Relaxed structures from a DFT study of these cases:
- a full inhibitor layer of pyrrole (bound by pyrrole → C4H4N* + H*, opening a bond of the surface) on amorphous Si3N4 with 4.3 NH2 and 4.3 NH per nm²
- an inhibitor layer of pyrrole (bound by pyrrole → C4H4N* + H*, opening a bond of the surface) on amorphous Si3N4 with 4.3 NH2 and 4.3 NH per nm²

They can include metastable forms and reference structures, such as a clean host or a free molecule. Learned potentials proposed many of the starting structures, and made any amorphous part.

A slab (H28N46Si31), relaxed in r2SCAN+rVV10 with the first 39 atoms held:
105
Lattice="10.7284 0 0 0.5929 10.8538 0 0 0 27.5" pbc="T T F"
H 2.188 4.547 6
H 5.754 2.33 6.18
H 10.494 4.261 6.169
H 3.997 7.335 6.398
H 6.981 8.052 6.417
H 3.483 2.948 6.589
H 6.258 10.457 6.727
H 5.228 4.859 6.786
Si 1.007 4.577 6.898
H 1.956 8.568 7.009
H 10.335 1.802 7.178
N 3.734 6.919 7.282
Si 5.192 1.868 7.478
N 3.711 2.662 7.536
N 8.811 6.255 7.483
H 2.967 10.382 7.474
N 5.474 0.144 7.553
H 8.732 0.884 7.605
H 11.187 8.916 7.608
N 0.959 6.191 7.706
Si 7.428 7.49 7.714
N 8.138 0.096 7.828
Si 4.791 5.75 7.882
Si 2.231 7.385 7.867
N 10.335 8.554 8.019
N 1.193 3.546 8.275
Si 10.277 6.88 8.401
N 3.258 10.443 8.433
Si 10.619 2.415 8.501
N 6.178 6.616 8.522
Si 6.697 0.455 8.707
N 6.376 2.136 8.839
Si 2.889 3.427 8.774
Si 9.291 9.658 8.783
Si 8.696 4.95 8.914
N 7.897 8.588 8.904
N 9.094 3.269 8.985
N 3.942 4.813 9.137
N 2.371 7.853 9.543
Si 2.207 0.774 9.623
N 0.488 1.078 9.578
Si 3.515 9.247 9.624
Si 7.543 2.99 9.78
N 9.815 5.948 9.779
N 7.289 4.706 9.929
N 3.051 2.238 10.013
N 5.031 8.658 10.06
Si 6.726 8.966 10.138
Si 6.478 6.212 10.219
N 7.03 10.662 10.288
N 9.593 10.409 10.411
Si 3.963 5.055 10.838
N 3.315 10.51 10.825
Si 10.523 0.113 10.964
Si 1.937 7.023 11.113
N 7.15 7.592 11.131
N 8.112 2.13 11.173
Si 7.733 0.377 11.29
N 2.333 5.299 11.3
N 5.065 6.253 11.258
Si 10.008 5.652 11.432
N 4.652 3.713 11.615
Si 4.69 7.904 11.629
Si 3.613 2.405 11.65
N 10.552 4.027 11.746
N 11.083 6.936 11.83
N 0.861 9.528 11.778
Si 9.53 2.644 12.166
N 3.027 7.924 12.152
N 10.562 1.248 12.297
Si 4.213 10.579 12.299
N 4.534 1.147 12.379
H 5.211 3.932 12.427
Si 1.437 4.202 12.381
N 8.648 5.805 12.449
N 2.212 2.663 12.624
N 5.221 9.227 12.624
Si 7.847 7.284 12.668
Si 10.622 8.38 12.671
N 7.31 0.257 12.932
Si 2.106 9.232 12.937
H 8.453 5.03 13.072
N 8.991 8.475 13.078
Si 6.03 1.22 13.156
Si 1.292 1.335 13.32
H 8.633 9.411 13.315
N 2.865 10.709 13.39
H 5.57 9.04 13.556
N 8.91 3.049 13.749
H 6.023 6.44 13.937
N 1.283 4.806 14.007
N 6.718 7.174 13.976
N 0.963 8.597 14.035
H 0.965 5.765 14.075
H 8.698 2.189 14.249
N 5.954 2.396 14.343
H 9.614 3.549 14.283
H 5.075 2.78 14.65
H 2.116 4.699 14.573
H 6.777 2.868 14.688
H 1.112 7.958 14.798
N 0.993 1.746 14.947
H 7.127 7.208 14.9
H 0.726 2.694 15.169
H 0.553 1.07 15.552

A slab (C4H33N47Si31), relaxed in r2SCAN+rVV10 with the first 39 atoms held:
115
Lattice="10.7284 0 0 0.5929 10.8538 0 0 0 27.5" pbc="T T F"
H 2.188 4.547 6
H 5.754 2.33 6.18
H 10.494 4.261 6.169
H 3.997 7.335 6.398
H 6.981 8.052 6.417
H 3.483 2.948 6.589
H 6.258 10.457 6.727
H 5.228 4.859 6.786
Si 1.007 4.577 6.898
H 1.956 8.568 7.009
H 10.335 1.802 7.178
N 3.734 6.919 7.282
Si 5.192 1.868 7.478
N 3.711 2.662 7.536
N 8.811 6.255 7.483
H 2.967 10.382 7.474
N 5.474 0.144 7.553
H 8.732 0.884 7.605
H 11.187 8.916 7.608
N 0.959 6.191 7.706
Si 7.428 7.49 7.714
N 8.138 0.096 7.828
Si 4.791 5.75 7.882
Si 2.231 7.385 7.867
N 10.335 8.554 8.019
N 1.193 3.546 8.275
Si 10.277 6.88 8.401
N 3.258 10.443 8.433
Si 10.619 2.415 8.501
N 6.178 6.616 8.522
Si 6.697 0.455 8.707
N 6.376 2.136 8.839
Si 2.889 3.427 8.774
Si 9.291 9.658 8.783
Si 8.696 4.95 8.914
N 7.897 8.588 8.904
N 9.094 3.269 8.985
N 3.942 4.813 9.137
N 2.371 7.853 9.543
Si 2.209 0.773 9.624
N 0.485 1.073 9.578
Si 3.516 9.247 9.629
Si 7.539 2.998 9.781
N 9.815 5.949 9.772
N 7.285 4.707 9.919
N 3.056 2.229 10.005
N 5.036 8.666 10.082
Si 6.733 8.957 10.15
Si 6.473 6.21 10.214
N 7.024 10.669 10.306
N 9.583 10.424 10.414
Si 3.979 5.039 10.845
N 3.305 10.508 10.83
Si 10.526 0.103 10.958
Si 1.948 7.011 11.111
N 7.172 7.573 11.117
N 8.125 2.151 11.187
Si 7.728 0.426 11.252
N 2.347 5.292 11.294
N 5.067 6.253 11.252
Si 10.029 5.637 11.413
Si 3.644 2.375 11.646
N 4.653 3.7 11.612
Si 4.688 7.896 11.648
N 10.594 4.016 11.69
N 11.092 6.92 11.825
N 0.841 9.514 11.779
Si 9.572 2.66 12.142
N 3.021 7.917 12.156
N 10.54 1.231 12.298
Si 4.213 10.573 12.307
N 4.556 1.122 12.384
Si 1.467 4.179 12.359
N 8.659 5.76 12.418
H 5.2 3.841 12.457
N 2.211 2.624 12.606
N 5.224 9.212 12.644
Si 7.835 7.22 12.657
Si 10.611 8.352 12.668
N 7.271 0.271 12.934
Si 2.092 9.217 12.939
H 8.522 5.015 13.091
N 8.972 8.422 13.081
H 8.57 9.347 13.235
Si 1.28 1.307 13.314
N 2.851 10.69 13.391
H 8.062 0.482 13.544
Si 5.869 1.154 13.488
H 5.428 9.026 13.62
N 9.071 3.145 13.744
H 7.084 3.178 13.741
H 6.06 6.25 13.9
N 6.683 7.045 13.925
N 6.185 2.766 13.986
N 1.295 4.778 13.987
N 0.945 8.577 14.03
H 1.033 5.755 14.052
H 9.796 3.725 14.161
H 8.891 2.395 14.401
H 2.115 4.627 14.562
H 1.088 7.961 14.813
N 0.842 1.623 14.938
H 6.969 7.244 14.871
N 5.367 0.333 14.971
H 5.992 2.95 14.961
H 7.504 9.724 15.224
H 0.768 2.573 15.267
H 3.655 1.531 15.429
H 1.239 1.011 15.634
C 6.64 10.2 15.66
C 4.339 0.773 15.781
C 6.038 10.011 16.879
C 4.358 0.067 16.957
H 6.347 9.304 17.633
H 3.666 0.182 17.776
